Relaxed structures from a DFT study of these cases:
- a 2-atom Bi cluster on bare α-Al2O3(0001)
- a single Bi adatom on bare α-Al2O3(0001)
- a 3-atom Bi cluster on bare α-Al2O3(0001)
- a 4-atom Bi cluster on bare α-Al2O3(0001)
- a 5-atom Bi cluster on bare α-Al2O3(0001)
- a 6-atom Bi cluster on bare α-Al2O3(0001)

They can include metastable forms and reference structures, such as a clean host or a free molecule. Learned potentials proposed many of the starting structures, and made any amorphous part.

A slab (Al56Bi6O84), relaxed in rev-vdW-DF2 with the first 35 atoms held:
146
Lattice="12.5758 0 0 -6.2879 10.891 0 0 0 25.3" pbc="T T F"
Al 0.001 0 2
Al 8.085 1.556 2
Al 3.594 3.112 2
Al -0.897 4.668 2
Al 7.187 6.224 2
Al 2.696 7.78 2
Al -1.796 9.336 2
O 11.002 0.59 2.137
O 1.299 1.069 2.137
O 3.871 1.453 2.137
O 6.511 2.146 2.137
O 9.383 2.625 2.137
O -0.621 3.009 2.137
O 2.019 3.702 2.137
O 4.892 4.181 2.137
O 7.464 4.565 2.137
O -2.472 5.258 2.137
O 0.401 5.737 2.137
O 2.972 6.121 2.137
O 5.612 6.814 2.137
O -4.091 7.293 2.137
O -1.519 7.677 2.137
O 1.121 8.369 2.137
O 3.994 8.848 2.137
O 6.565 9.233 2.137
O -3.37 9.925 2.137
O -0.498 10.404 2.137
O 2.074 10.789 2.137
Al 5.39 1.038 3.002
Al 0.899 2.593 3.002
Al 8.984 4.149 3.002
Al 4.492 5.705 3.002
Al 0.001 7.261 3.002
Al -4.49 8.817 3.002
Al 3.594 10.373 3.002
Al 2.702 0.519 3.303
Al 10.784 2.084 3.298
Al 6.289 3.636 3.305
Al 1.793 5.182 3.305
Al -2.696 6.743 3.311
Al 5.397 8.289 3.3
Al 0.889 9.854 3.303
O 4.293 0.064 4.296
O 6.819 0.553 4.324
O 9.587 0.93 4.303
O -0.237 1.6 4.308
O 2.296 2.11 4.297
O 5.113 2.491 4.303
O 7.863 3.183 4.295
O 10.379 3.667 4.296
O 0.605 4.041 4.296
O 3.38 4.74 4.299
O 5.887 5.238 4.295
O 8.698 5.601 4.296
O -1.114 6.289 4.301
O 1.396 6.774 4.3
O 4.194 7.181 4.32
O 6.966 7.843 4.3
O -3.083 8.336 4.304
O -0.283 8.714 4.309
O 2.481 9.391 4.307
O 4.996 9.905 4.295
O -4.761 10.264 4.287
Al 8.084 1.602 5.207
Al 3.593 3.111 5.199
Al -0.909 4.668 5.202
Al 7.194 6.221 5.209
Al 2.658 7.756 5.211
Al -1.796 9.339 5.219
Al -6.24 10.873 5.18
Al 3.597 10.372 5.486
Al 5.396 1.031 5.629
Al 0.897 2.6 5.641
Al 4.495 5.704 5.616
Al -0.025 7.252 5.634
Al 8.984 4.173 5.657
Al -4.472 8.802 5.655
O 1.071 0.958 6.489
O 3.881 1.657 6.503
O 6.711 2.019 6.524
O 9.195 2.507 6.494
O -0.637 3.208 6.489
O 2.208 3.608 6.478
O 4.718 4.097 6.526
O 7.453 4.782 6.498
O -2.282 5.159 6.511
O 0.215 5.636 6.524
O 2.99 6.349 6.536
O 5.776 6.709 6.518
O 8.3 7.176 6.504
O -1.52 7.877 6.55
O 1.291 8.245 6.516
O 6.55 9.453 6.477
O -3.177 9.829 6.494
O -0.665 10.307 6.537
O 8.47 0.046 6.618
O 11.077 0.427 6.616
O 3.828 8.85 6.585
Al 2.681 0.511 7.523
Al 10.774 2.138 7.492
Al 6.319 3.654 7.538
Al 1.765 5.146 7.532
Al 5.466 8.274 7.494
Al -2.725 6.74 7.571
Al 0.858 9.829 7.584
Al 0.046 0.001 7.804
Al 3.578 3.099 7.79
Al -0.922 4.651 7.809
Al 7.228 6.237 7.834
Al 2.661 7.752 7.838
Al -1.854 9.32 7.839
Al 8.082 1.612 7.855
Al 3.549 10.353 8.014
O 2.436 2.002 8.609
O -4.758 10.445 8.632
O 6.97 0.464 8.701
O 9.645 1.102 8.684
O -0.396 1.539 8.696
O 5.115 2.711 8.677
O 7.719 3.127 8.687
O 10.513 3.55 8.673
O 0.602 4.202 8.655
O 3.173 4.622 8.686
O 6.086 5.131 8.698
O 8.719 5.778 8.69
O -1.31 6.164 8.735
O 1.558 6.646 8.716
O 4.229 7.362 8.683
O 6.82 7.79 8.667
O -2.982 8.236 8.709
O -0.309 8.914 8.722
O 2.308 9.305 8.656
O 5.117 9.779 8.679
O -2.207 10.866 8.698
Al 4.492 5.678 8.794
Al 5.382 1.046 8.859
Al -0.019 7.251 8.895
Al 0.944 2.6 9.238
Al 8.983 4.175 9.279
Al -4.506 8.857 9.304
Bi 10.813 1.231 10.837
Bi 4.746 8.988 10.928
Bi -0.769 4.583 11.901
Bi 1.036 2.124 12.003
Bi 9.108 3.594 12.076
Bi -5.25 9.638 12.052

A slab (Al56Bi6O84), relaxed in PBEsol with the first 35 atoms held:
146
Lattice="12.5758 0 0 -6.2879 10.891 0 0 0 25.3" pbc="T T F"
Al 0.001 0 2
Al 8.085 1.556 2
Al 3.594 3.112 2
Al -0.897 4.668 2
Al 7.187 6.224 2
Al 2.696 7.78 2
Al -1.796 9.336 2
O 11.002 0.59 2.137
O 1.299 1.069 2.137
O 3.871 1.453 2.137
O 6.511 2.146 2.137
O 9.383 2.625 2.137
O -0.621 3.009 2.137
O 2.019 3.702 2.137
O 4.892 4.181 2.137
O 7.464 4.565 2.137
O -2.472 5.258 2.137
O 0.401 5.737 2.137
O 2.972 6.121 2.137
O 5.612 6.814 2.137
O -4.091 7.293 2.137
O -1.519 7.677 2.137
O 1.121 8.369 2.137
O 3.994 8.848 2.137
O 6.565 9.233 2.137
O -3.37 9.925 2.137
O -0.498 10.404 2.137
O 2.074 10.789 2.137
Al 5.39 1.038 3.002
Al 0.899 2.593 3.002
Al 8.984 4.149 3.002
Al 4.492 5.705 3.002
Al 0.001 7.261 3.002
Al -4.49 8.817 3.002
Al 3.594 10.373 3.002
Al 2.69 0.519 3.296
Al 10.781 2.075 3.296
Al 6.293 3.635 3.292
Al 1.797 5.189 3.297
Al -2.696 6.739 3.298
Al 5.39 8.3 3.3
Al 0.903 9.849 3.293
O 4.276 0.058 4.295
O 6.787 0.566 4.279
O 9.605 0.927 4.273
O -0.202 1.622 4.286
O 2.317 2.113 4.307
O 5.094 2.491 4.291
O 7.856 3.165 4.293
O 10.386 3.671 4.287
O 0.618 4.048 4.295
O 3.373 4.734 4.292
O 5.886 5.226 4.286
O 8.694 5.599 4.289
O -1.109 6.297 4.288
O 1.402 6.791 4.293
O 4.206 7.154 4.287
O 6.969 7.838 4.299
O -3.094 8.333 4.294
O -0.292 8.73 4.308
O 2.477 9.397 4.285
O 4.999 9.89 4.29
O -4.777 10.269 4.295
Al -0.002 0.002 5.195
Al 8.112 1.542 5.172
Al 3.594 3.136 5.207
Al -0.901 4.675 5.188
Al 7.182 6.213 5.197
Al 2.703 7.786 5.193
Al -1.819 9.324 5.21
Al 5.393 1.038 5.507
Al 0.901 2.589 5.594
Al 8.981 4.15 5.628
Al 4.491 5.717 5.595
Al 0.004 7.269 5.596
Al -4.503 8.807 5.605
Al 3.603 10.368 5.628
O 8.356 0.111 6.454
O 11.198 0.489 6.47
O 1.123 0.983 6.516
O 6.619 2.003 6.534
O 9.187 2.505 6.454
O -0.601 3.211 6.501
O 2.2 3.574 6.51
O 4.699 4.1 6.501
O 7.451 4.777 6.475
O -2.281 5.157 6.472
O 0.221 5.658 6.503
O 2.987 6.324 6.507
O 5.773 6.695 6.519
O 8.301 7.191 6.513
O -1.495 7.897 6.519
O 1.291 8.266 6.508
O 3.809 8.735 6.478
O 6.573 9.435 6.512
O -3.206 9.797 6.501
O 3.948 1.625 6.557
O -0.679 10.383 6.55
Al 2.673 0.496 7.547
Al 10.762 2.068 7.49
Al 6.302 3.651 7.506
Al 1.795 5.199 7.51
Al -2.706 6.71 7.524
Al 5.375 8.312 7.521
Al 0.946 9.861 7.514
Al 8.123 1.553 7.761
Al 3.6 3.125 7.831
Al -0.924 4.662 7.779
Al 7.203 6.204 7.798
Al 2.711 7.81 7.792
Al -1.807 9.322 7.829
Al 6.248 10.888 7.796
Al 5.373 1.037 8.156
O 6.955 0.466 8.62
O 9.62 1.12 8.61
O 5.144 2.689 8.638
O 7.719 3.095 8.594
O -2.048 3.553 8.619
O 0.612 4.271 8.649
O -2.196 10.867 8.633
O -0.423 1.526 8.669
O 2.473 2.001 8.661
Al 0.889 2.599 8.674
O 3.183 4.645 8.673
O 6.075 5.105 8.681
Al 4.493 5.72 8.699
O 8.713 5.761 8.661
O -1.308 6.184 8.664
O 1.596 6.682 8.656
Al 0.005 7.256 8.693
O 4.215 7.386 8.676
O 6.771 7.731 8.666
O -2.922 8.203 8.677
Al -4.504 8.809 8.75
O -0.256 8.933 8.665
O 2.327 9.338 8.653
O 5.13 9.789 8.659
O -4.796 10.476 8.674
Al 8.992 4.13 9.149
Al 3.596 10.399 9.157
Bi 7.456 0.006 11.302
Bi 6.9 3.01 11.334
Bi 10.439 0.53 11.925
Bi 9.906 3.518 11.931
Bi 8.488 0.152 14.171
Bi 7.933 3.138 14.181

A slab (Al56Bi6O84), relaxed in rev-vdW-DF2 with the first 35 atoms held:
146
Lattice="12.5758 0 0 -6.2879 10.891 0 0 0 25.3" pbc="T T F"
Al 0.001 0 2
Al 8.085 1.556 2
Al 3.594 3.112 2
Al -0.897 4.668 2
Al 7.187 6.224 2
Al 2.696 7.78 2
Al -1.796 9.336 2
O 11.002 0.59 2.137
O 1.299 1.069 2.137
O 3.871 1.453 2.137
O 6.511 2.146 2.137
O 9.383 2.625 2.137
O -0.621 3.009 2.137
O 2.019 3.702 2.137
O 4.892 4.181 2.137
O 7.464 4.565 2.137
O -2.472 5.258 2.137
O 0.401 5.737 2.137
O 2.972 6.121 2.137
O 5.612 6.814 2.137
O -4.091 7.293 2.137
O -1.519 7.677 2.137
O 1.121 8.369 2.137
O 3.994 8.848 2.137
O 6.565 9.233 2.137
O -3.37 9.925 2.137
O -0.498 10.404 2.137
O 2.074 10.789 2.137
Al 5.39 1.038 3.002
Al 0.899 2.593 3.002
Al 8.984 4.149 3.002
Al 4.492 5.705 3.002
Al 0.001 7.261 3.002
Al -4.49 8.817 3.002
Al 3.594 10.373 3.002
Al 2.69 0.519 3.304
Al 10.782 2.075 3.303
Al 6.293 3.635 3.3
Al 1.797 5.189 3.305
Al -2.696 6.74 3.306
Al 5.39 8.299 3.307
Al 0.903 9.849 3.301
O 4.276 0.058 4.307
O 6.789 0.564 4.292
O 9.605 0.93 4.284
O -0.204 1.621 4.297
O 2.318 2.111 4.318
O 5.096 2.491 4.303
O 7.855 3.165 4.303
O 10.386 3.67 4.296
O 0.618 4.048 4.303
O 3.373 4.735 4.301
O 5.888 5.226 4.297
O 8.694 5.6 4.299
O -1.111 6.295 4.299
O 1.402 6.789 4.303
O 4.206 7.156 4.298
O 6.969 7.839 4.307
O -3.093 8.333 4.303
O -0.292 8.73 4.318
O 2.476 9.397 4.295
O 4.999 9.891 4.299
O -4.775 10.27 4.303
Al 0 0.001 5.205
Al 8.111 1.543 5.184
Al 3.595 3.138 5.217
Al -0.9 4.671 5.198
Al 7.183 6.216 5.206
Al 2.701 7.785 5.203
Al -1.819 9.323 5.22
Al 5.393 1.037 5.531
Al 0.903 2.589 5.618
Al 8.98 4.152 5.64
Al 4.492 5.718 5.618
Al 0.003 7.267 5.619
Al -4.502 8.807 5.624
Al 3.604 10.368 5.641
O 8.359 0.11 6.476
O 11.196 0.491 6.491
O 1.125 0.976 6.532
O 9.188 2.51 6.474
O -0.607 3.211 6.515
O 2.205 3.579 6.527
O 4.702 4.095 6.517
O 7.451 4.777 6.495
O -2.284 5.157 6.494
O 0.223 5.649 6.52
O 2.98 6.326 6.524
O 5.779 6.703 6.532
O 8.304 7.19 6.527
O -1.502 7.896 6.535
O 1.293 8.268 6.523
O 3.811 8.736 6.499
O 6.57 9.436 6.525
O -3.203 9.8 6.517
O 3.942 1.623 6.581
O 6.623 2.007 6.555
O -0.676 10.377 6.573
Al 10.765 2.07 7.506
Al 6.299 3.654 7.523
Al 1.795 5.198 7.524
Al -2.706 6.713 7.537
Al 5.378 8.31 7.534
Al 0.945 9.858 7.53
Al 2.672 0.494 7.56
Al 8.122 1.556 7.783
Al 3.597 3.128 7.846
Al -0.919 4.661 7.797
Al 7.202 6.21 7.815
Al 2.708 7.805 7.811
Al -1.808 9.317 7.846
Al 6.254 10.887 7.813
Al 5.373 1.036 8.226
O 9.62 1.121 8.637
O 7.718 3.096 8.626
O -2.044 3.555 8.646
O 6.96 0.465 8.651
O -0.417 1.523 8.704
O 2.471 2.004 8.692
O 5.139 2.694 8.668
O 0.612 4.265 8.683
O 3.185 4.646 8.706
O 6.073 5.112 8.709
O 8.712 5.765 8.684
O -1.304 6.183 8.694
O 1.591 6.682 8.689
O 4.213 7.381 8.704
O 6.776 7.734 8.698
O -2.924 8.205 8.709
O -0.261 8.926 8.698
O 2.327 9.334 8.678
O 5.133 9.789 8.679
O -4.796 10.471 8.705
O -2.2 10.86 8.665
Al 0.89 2.597 8.808
Al 4.492 5.719 8.825
Al 0.004 7.254 8.818
Al -4.503 8.809 8.861
Al 8.994 4.134 9.17
Al 3.598 10.396 9.175
Bi 6.9 3.029 11.414
Bi 1.184 10.885 11.386
Bi 10.497 0.55 11.934
Bi 9.942 3.571 11.953
Bi 8.582 0.163 14.255
Bi 7.992 3.181 14.267
